Relaxed surfaces of SF8 (C2/c)

Miller indices refer to the conventional cell with roughly a = 7.6 Å, b = 5.6 Å, c = 21.3 Å, beta = 92.7°. A slab's termination, or an adsorbate's site, needn't be the most stable one. Unless it was free, the lattice is the bulk crystal's, which may come from another functional.

A (100) slab (96 F and 12 S atoms), relaxed in r2SCAN+rVV10 with the first 46 atoms held:
108
Lattice="5.5694 0 0 0 21.3243 0 0 0 26.1348" pbc="T T F"
F 3.509 4.633 10.478
F 2.06 15.296 10.478
F 0.746 1.851 10.589
F 4.823 12.513 10.589
F 3.531 8.275 11.568
F 2.039 18.937 11.568
F 0.724 5.493 11.678
F 4.845 16.155 11.678
F 3.509 5.199 11.757
F 2.06 15.862 11.757
F 5.169 0.629 12.048
F 0.4 11.291 12.048
F 1.831 0.615 12.093
F 3.739 11.277 12.093
S 0.72 1.729 12.157
F 5.181 2.846 12.228
F 0.695 8.343 12.221
S 4.849 12.391 12.157
F 0.388 13.508 12.228
F 4.874 19.006 12.221
F 1.838 2.834 12.261
F 3.731 13.496 12.261
F 0.695 1.604 13.725
F 1.838 7.114 13.684
F 5.181 7.102 13.718
F 4.874 12.266 13.725
F 0.388 17.764 13.718
F 3.731 17.776 13.684
S 0.72 8.219 13.789
S 4.849 18.881 13.789
F 1.831 9.333 13.853
F 5.169 9.319 13.898
F 0.4 19.981 13.898
F 3.739 19.995 13.853
F 3.509 4.748 14.188
F 2.06 15.41 14.188
F 0.724 4.455 14.267
F 4.845 15.117 14.267
F 3.531 1.673 14.378
F 2.039 12.335 14.378
F 0.746 8.096 15.357
F 4.823 18.759 15.357
F 0.724 5.021 15.546
F 3.509 5.314 15.467
F 4.845 15.683 15.546
F 2.06 15.976 15.467
F 3.567 2.104 6.789
F 2.003 12.766 6.789
F 2.361 0.901 8.219
F 3.209 11.563 8.219
F 4.586 0.771 8.251
F 0.983 11.433 8.251
S 3.537 1.938 8.353
F 3.387 8.533 8.434
S 2.033 12.6 8.353
F 2.182 19.195 8.434
F 4.709 2.983 8.483
F 2.487 3.109 8.456
F 0.861 13.645 8.483
F 3.083 13.772 8.456
F 3.507 1.774 9.916
F 4.561 7.287 9.86
F 2.062 12.436 9.916
F 1.009 17.949 9.86
F 2.335 7.304 9.961
S 3.46 8.403 10.001
F 4.587 9.503 10.035
F 3.234 17.966 9.961
S 2.109 19.065 10.001
F 0.982 20.165 10.035
F 2.361 9.522 10.145
F 3.208 20.184 10.145
F 0.721 4.924 10.402
F 4.849 15.586 10.402
F 2.353 0.434 15.798
F 3.216 11.096 15.798
F 4.581 0.427 15.898
S 3.466 1.537 15.944
F 0.988 11.089 15.898
S 2.103 12.199 15.944
F 2.354 2.651 15.994
F 3.51 8.254 16.013
F 3.215 13.313 15.994
F 2.06 18.916 16.013
F 4.58 2.642 16.083
F 0.989 13.304 16.083
F 2.464 6.905 17.439
F 4.688 6.991 17.416
F 3.106 17.567 17.439
F 0.882 17.653 17.416
F 3.399 1.401 17.509
F 2.17 12.063 17.509
S 3.535 8.051 17.573
S 2.035 18.713 17.573
F 2.378 9.106 17.732
F 4.605 9.197 17.703
F 3.191 19.769 17.732
F 0.965 19.86 17.703
F 3.577 4.28 18.002
F 1.992 14.942 18.002
F 0.774 4.844 18.367
F 4.795 15.507 18.367
F 3.561 7.847 19.133
F 2.008 18.509 19.133
F 3.541 4.792 19.302
F 2.028 15.454 19.302
F 0.759 5.723 19.452
F 4.81 16.385 19.452

A (10-4) slab (160 F and 20 S atoms), relaxed in r2SCAN+rVV10 with the first 68 atoms held:
180
Lattice="5.5694 0 0 0 36.2566 0 0 0 24.6817" pbc="T T F"
F 4.623 1.625 10.942
F 0.946 19.754 10.942
F 2.397 1.647 10.971
F 3.531 3.562 11.039
F 0.954 8.718 11.045
F 3.185 8.688 11.009
F 2.06 15.807 10.968
F 3.173 19.775 10.971
F 2.039 21.691 11.039
F 2.385 26.816 11.009
F 4.615 26.846 11.045
F 3.509 33.936 10.968
F 2.09 10.625 11.114
F 3.48 28.754 11.114
F 2.06 17.187 11.197
F 3.509 35.315 11.197
F 0.695 4.146 11.34
F 4.845 15.712 11.257
F 4.874 22.274 11.34
F 0.724 33.841 11.257
F 1.831 6.053 11.408
F 5.169 6.083 11.444
F 4.823 11.208 11.415
F 0.4 24.211 11.444
F 3.739 24.181 11.408
F 0.746 29.337 11.415
F 0.388 13.124 11.483
F 3.731 13.146 11.511
F 4.845 17.092 11.485
F 1.838 31.274 11.511
F 5.181 31.253 11.483
F 0.724 35.22 11.485
S 0.72 5.388 12.304
S 4.849 23.516 12.304
S 4.849 12.452 12.377
S 0.72 30.581 12.377
F 0.724 0.748 13.196
F 1.838 4.695 13.171
F 5.181 4.716 13.199
F 0.4 11.757 13.237
F 4.845 18.877 13.196
F 0.388 22.844 13.199
F 3.731 22.823 13.171
F 5.169 29.886 13.237
F 0.746 6.632 13.267
F 3.739 11.787 13.274
F 4.874 13.695 13.342
F 4.823 24.76 13.267
F 1.831 29.916 13.274
F 0.695 31.823 13.342
F 0.724 2.128 13.425
F 4.845 20.256 13.425
F 3.509 0.653 13.485
F 2.06 18.782 13.485
F 3.48 7.215 13.568
F 4.615 9.122 13.636
F 2.039 14.278 13.643
F 2.09 25.343 13.568
F 0.954 27.251 13.636
F 3.531 32.406 13.643
F 3.509 2.033 13.714
F 2.385 9.152 13.673
F 0.946 16.215 13.74
F 3.173 16.194 13.711
F 2.06 20.161 13.714
F 3.185 27.281 13.673
F 2.397 34.322 13.711
F 4.623 34.343 13.74
F 5.255 9.535 6.669
F 0.314 27.664 6.669
F 4.798 16.152 6.827
F 0.772 34.281 6.827
F 0.261 6.896 6.939
F 5.309 25.024 6.939
F 4.644 5.011 7.004
F 5.011 10.87 7.007
F 0.414 18.028 6.993
F 3.759 18.115 6.968
F 0.926 23.139 7.004
F 0.558 28.998 7.007
F 1.81 36.243 6.968
F 5.155 36.156 6.993
F 3.611 6.978 7.092
F 1.958 25.107 7.092
S 4.834 17.359 7.833
S 0.736 35.488 7.833
S 4.756 6.285 7.918
S 0.813 24.413 7.918
F 0.339 5.592 8.738
F 0.341 16.603 8.701
F 3.684 16.691 8.677
F 5.231 23.72 8.738
F 5.228 34.731 8.701
F 1.885 34.819 8.677
F 0.699 0.438 8.842
F 4.868 7.558 8.836
F 4.557 12.685 8.764
F 4.87 18.566 8.842
F 0.702 25.687 8.836
F 1.013 30.813 8.764
F 3.684 5.68 8.899
F 1.772 12.664 8.943
F 4.904 14.032 8.901
F 1.885 23.808 8.899
F 3.797 30.793 8.943
F 0.666 32.16 8.901
F 3.48 1.074 9.113
F 2.089 19.202 9.113
F 2.389 3.01 9.209
F 4.618 2.982 9.182
F 2.034 8.14 9.186
F 2.113 13.996 9.198
F 0.952 21.11 9.182
F 3.18 21.139 9.209
F 3.536 26.269 9.186
F 3.456 32.124 9.198
F 0.946 10.08 9.284
F 3.172 10.053 9.252
F 2.397 28.181 9.252
F 4.623 28.208 9.284
S 3.506 2.317 10.076
S 2.064 9.384 10.149
S 2.064 20.446 10.076
S 3.505 27.512 10.149
S 3.505 8.457 14.532
S 2.064 26.585 14.532
S 2.064 15.523 14.606
S 3.506 33.651 14.606
F 2.397 7.787 15.43
F 4.623 7.761 15.398
F 0.946 25.889 15.398
F 3.172 25.916 15.43
F 3.456 3.844 15.484
F 3.536 9.7 15.495
F 3.18 14.83 15.473
F 0.952 14.858 15.5
F 2.113 21.973 15.484
F 2.034 27.828 15.495
F 2.389 32.958 15.473
F 4.618 32.987 15.5
F 2.089 16.767 15.569
F 3.48 34.895 15.569
F 3.797 5.176 15.739
F 1.772 23.304 15.739
F 0.666 3.809 15.781
F 0.702 10.282 15.846
F 1.885 12.161 15.783
F 4.87 17.402 15.839
F 4.904 21.937 15.781
F 4.868 28.41 15.846
F 3.684 30.289 15.783
F 0.699 35.53 15.839
F 1.013 5.156 15.918
F 5.231 12.249 15.944
F 4.557 23.284 15.918
F 0.339 30.377 15.944
F 1.885 1.149 16.005
F 5.228 1.237 15.981
F 3.684 19.278 16.005
F 0.341 19.366 15.981
S 0.736 0.481 16.848
S 0.813 11.555 16.764
S 4.834 18.609 16.848
S 4.756 29.684 16.764
F 1.958 10.862 17.59
F 3.611 28.99 17.59
F 0.558 6.97 17.674
F 5.309 10.945 17.743
F 0.926 12.829 17.678
F 0.414 17.941 17.689
F 3.759 17.854 17.714
F 5.011 25.099 17.674
F 0.261 29.073 17.743
F 4.644 30.958 17.678
F 1.81 35.982 17.714
F 5.155 36.069 17.689
F 0.772 1.688 17.855
F 4.798 19.816 17.855
F 0.314 8.305 18.013
F 5.255 26.433 18.013

A (201) slab (96 F and 12 S atoms), relaxed in r2SCAN+rVV10:
108
Lattice="5.5694 0 0 2.7847 21.8341 0 0 0 26.8632" pbc="T T F"
F 4.957 17.541 6.784
F 2.04 10.709 7.807
F 4.86 12.965 7.782
F 3.84 16.039 7.99
F 6.066 16.097 8.063
F 2.082 13.673 8.246
S 4.916 17.143 8.306
F 3.764 18.19 8.548
F 3.314 6.19 8.624
F 5.989 18.25 8.625
F 6.532 9.128 8.946
F 3.19 9.188 8.954
F 4.861 13.516 9.065
S 2.046 10.213 9.3
F 6.475 11.242 9.646
F 2.07 13.987 9.607
F 3.438 1.63 9.653
F 3.131 11.297 9.658
F 3.594 21.199 9.679
F 4.485 4.671 9.757
F 4.877 16.745 9.829
F 2.263 4.706 9.904
F 0.658 2.331 10.132
S 3.41 5.757 10.134
F 4.559 6.81 10.36
F 2.337 6.845 10.514
F 2.132 16.702 10.504
F 2.051 9.719 10.793
F 7.992 19.67 10.79
F 3.448 2.187 10.934
F 4.651 19.661 10.893
S 3.526 20.724 11.177
F 4.795 9.658 11.403
F 0.647 2.666 11.488
F 4.866 12.846 11.52
F 7.97 21.787 11.468
F 3.504 5.326 11.645
F 4.624 21.784 11.563
F 3.198 15.247 11.808
F 6.542 15.268 11.755
S 2.09 16.342 12.034
F 2.084 12.515 12.103
F 3.209 17.411 12.319
F 6.548 17.435 12.253
F 6.232 5.372 12.395
F 5.977 8.251 12.649
F 3.747 8.208 12.73
F 3.461 20.249 12.675
S 4.85 9.312 12.936
F 4.852 13.142 12.887
F 5.952 10.417 13.147
F 3.727 10.379 13.217
F 6.306 20.183 13.298
F 3.508 1.524 13.393
F 2.061 12.81 13.47
F 1.842 3.955 13.646
F 2.048 15.985 13.565
F 5.187 3.917 13.716
S 0.719 5.022 13.927
F 0.718 1.192 13.976
F 1.822 6.126 14.133
F 5.162 6.084 14.214
F 4.893 15.919 14.188
F 4.907 8.962 14.468
F 5.145 18.757 14.544
F 7.375 18.733 14.61
F 3.486 1.82 14.76
S 6.264 19.826 14.829
F 5.156 20.922 15.056
F 7.381 20.901 15.109
F 2.066 9.008 15.218
F 0.703 1.488 15.343
F 3.73 14.384 15.301
F 4.922 11.668 15.375
F 5.953 14.381 15.396
F 0.775 4.676 15.461
S 4.828 15.444 15.686
F 2.121 12.147 15.929
F 3.703 16.508 15.97
F 3.519 4.615 16.07
F 5.931 16.498 16.073
F 3.233 7.489 16.35
F 6.222 19.466 16.36
F 1.01 7.524 16.503
S 2.159 8.577 16.73
F 4.911 12.003 16.731
F 3.307 9.628 16.959
F 3.477 19.423 17.034
F 6.654 9.663 17.106
F 2.438 3.037 17.205
F 4.663 3.092 17.217
F 2.132 12.704 17.21
F 4.76 14.969 17.185
F 3.5 0.347 17.257
S 3.523 4.121 17.563
F 0.708 0.818 17.798
F 2.38 5.146 17.909
F 4.607 5.206 17.917
F 2.255 8.144 18.24
F 2.365 17.918 18.238
F 4.59 17.979 18.316
F 3.487 0.661 18.618
S 3.438 19.025 18.557
F 7.858 20.071 18.8
F 4.514 20.13 18.874
F 0.709 1.369 19.081
F 3.529 3.625 19.056
F 3.397 18.627 20.079

A (10-1) slab (96 F and 12 S atoms), relaxed in r2SCAN+rVV10 with the first 40 atoms held:
108
Lattice="5.5694 0 0 0 22.2944 0 0 0 24.5532" pbc="T T F"
F 4.874 0.139 10.424
F 3.48 11.286 10.424
F 0.695 4.34 10.505
F 2.09 15.487 10.505
F 3.509 8.421 10.883
F 4.845 19.568 10.883
F 3.531 4.626 11.096
F 0.724 8.172 11.057
F 4.823 15.773 11.096
F 2.06 19.319 11.057
F 3.739 1.624 11.622
F 4.615 12.772 11.622
F 0.4 1.627 11.67
F 2.385 12.774 11.67
S 4.849 0.555 11.941
S 3.505 11.702 11.941
F 4.623 10.628 12.218
F 3.731 21.775 12.218
F 2.397 6.119 12.299
F 4.623 6.118 12.335
F 2.397 10.628 12.254
F 0.388 17.266 12.299
F 3.731 17.266 12.335
F 0.388 21.775 12.254
S 3.505 5.044 12.612
S 4.849 16.191 12.612
F 2.385 3.972 12.883
F 4.615 3.975 12.931
F 0.4 15.119 12.883
F 3.739 15.122 12.931
F 4.823 0.973 13.457
F 0.724 8.574 13.496
F 3.531 12.12 13.457
F 2.06 19.721 13.496
F 3.509 8.325 13.67
F 4.845 19.472 13.67
F 2.09 1.259 14.048
F 0.695 12.406 14.048
F 3.48 5.46 14.129
F 4.874 16.607 14.129
F 0.623 10.19 6.79
F 2.162 21.337 6.79
F 4.528 7.275 7.048
F 3.827 18.422 7.048
F 0.352 7.232 7.113
F 2.432 18.379 7.113
F 0.778 3.599 7.45
F 2.007 14.747 7.45
F 0.964 0.539 7.92
F 1.821 11.686 7.92
F 3.189 0.609 7.992
F 5.165 11.756 7.992
S 0.685 10.66 8.29
S 2.1 21.807 8.29
F 1.778 9.567 8.589
F 1.006 20.714 8.589
F 5.146 5 8.698
F 1.803 5.102 8.731
F 5.123 9.633 8.66
F 3.208 16.147 8.698
F 0.982 16.249 8.731
F 3.231 20.781 8.66
S 0.733 3.968 8.978
S 2.051 15.115 8.978
F 5.232 2.841 9.219
F 3.122 13.988 9.219
F 1.891 2.941 9.263
F 0.894 14.088 9.263
F 0.746 11.132 9.791
F 2.039 22.279 9.791
F 3.742 7.493 9.863
F 4.612 18.64 9.863
F 0.96 7.217 10.063
F 1.825 18.364 10.063
F 0.96 9.529 14.49
F 1.825 20.676 14.49
F 3.742 9.253 14.69
F 4.612 20.4 14.69
F 0.746 5.614 14.762
F 2.039 16.761 14.762
F 0.894 2.658 15.291
F 3.122 2.758 15.334
F 1.891 13.805 15.291
F 5.232 13.905 15.334
S 2.051 1.631 15.575
S 0.733 12.778 15.575
F 0.982 0.497 15.823
F 1.803 11.645 15.823
F 3.208 0.599 15.855
F 5.123 7.113 15.893
F 5.146 11.746 15.855
F 3.231 18.26 15.893
F 1.778 7.179 15.964
F 1.006 18.326 15.964
S 0.685 6.087 16.263
S 2.1 17.234 16.263
F 5.165 4.99 16.561
F 1.821 5.06 16.633
F 3.189 16.137 16.561
F 0.964 16.207 16.633
F 2.007 2 17.103
F 0.778 13.147 17.103
F 0.352 9.514 17.44
F 2.432 20.661 17.44
F 4.528 9.471 17.506
F 3.827 20.618 17.506
F 0.623 6.556 17.763
F 2.162 17.703 17.763

A (20-1) slab (96 F and 12 S atoms), relaxed in r2SCAN+rVV10 with the first 54 atoms held:
108
Lattice="5.5694 0 0 -2.7847 21.4824 0 0 0 28.4744" pbc="T T F"
F 0.724 5.732 11.713
F 3.48 2.556 11.811
F 3.509 5.457 11.842
F -1.838 14.495 12.034
F 0.388 14.501 11.999
S -0.72 13.39 12.126
F 0.4 12.287 12.213
F 3.531 9.234 12.272
F 3.739 12.282 12.26
F 0.746 2.738 12.441
F -1.831 21.173 12.454
F 0.4 21.168 12.501
S -0.72 20.065 12.588
F -1.838 18.959 12.68
F 0.388 18.953 12.715
F 0.724 6.515 12.872
F 0.695 9.416 12.903
F 3.509 6.24 13.001
F 2.06 16.72 13.593
F -0.695 13.543 13.691
F -0.724 16.445 13.722
F -0.388 4.006 13.879
F 1.838 4 13.914
S 0.72 2.895 14.006
F 1.831 1.787 14.14
F 5.169 1.792 14.093
F -0.746 20.221 14.153
F 1.831 10.678 14.334
F 2.039 13.726 14.322
F -0.4 10.673 14.381
S 0.72 9.57 14.468
F -0.388 8.458 14.595
F 1.838 8.464 14.56
F 2.06 17.502 14.752
F 2.09 20.404 14.783
F -0.724 17.227 14.881
F 3.509 6.225 15.473
F 0.695 3.048 15.572
F 0.724 5.95 15.603
F 0.946 14.988 15.795
F 3.173 14.994 15.76
S 2.064 13.882 15.887
F 0.746 9.726 16.033
F 0.954 12.774 16.02
F 3.185 12.78 15.973
F 3.739 0.183 16.215
F 3.531 3.231 16.202
F 0.4 0.178 16.262
S 2.064 20.558 16.348
F 0.946 19.452 16.441
F -2.397 19.446 16.476
F 3.509 7.007 16.632
F 3.48 9.909 16.663
F 0.724 6.732 16.762
F 2.009 12.849 6.791
F 0.83 13.985 8.296
F 3.05 14.157 8.263
F 3.224 11.944 8.419
S 2.026 12.962 8.36
F 1.002 11.771 8.458
F 3.56 2.304 8.677
F 3.39 8.949 9.14
F -0.593 16.161 9.774
F 2.043 13.076 9.927
F 2.192 16.027 9.979
F 2.473 3.601 10.123
S 3.52 2.429 10.244
F 4.694 3.478 10.189
F 2.342 1.387 10.296
F 4.566 1.261 10.366
F -0.975 10.174 10.552
F -0.749 13.232 10.561
S 3.462 9.09 10.706
F 2.369 10.223 10.654
F -1.013 7.962 10.761
F -0.939 17.007 10.83
F 2.331 8.007 10.855
F -0.692 19.912 11.022
F 1.85 16.815 11.082
F -0.63 17.134 17.383
F 2.093 14.036 17.452
F 2.318 4.451 17.616
F 2.159 16.95 17.648
F 4.542 4.498 17.728
F 2.355 2.232 17.804
S 3.447 3.365 17.769
F 4.581 2.284 17.925
F 2.038 20.715 17.913
F -0.971 11.189 18.099
S 3.539 10.033 18.231
F 2.373 11.09 18.194
F -0.868 8.971 18.271
F 2.478 8.875 18.36
F -0.959 17.87 18.525
F -0.704 20.842 18.545
F 1.824 17.809 18.699
F 3.363 3.497 19.333
F 0.976 6.722 19.297
F 3.789 6.39 19.479
F 3.598 10.155 19.798
F 0.967 0.621 19.998
F 3.194 0.564 20.052
S -0.735 20.968 20.112
F 0.349 19.83 20.227
F -1.877 19.883 20.176
F 0.664 7.583 20.352
F 3.436 7.14 20.603
F -0.769 21.092 21.68
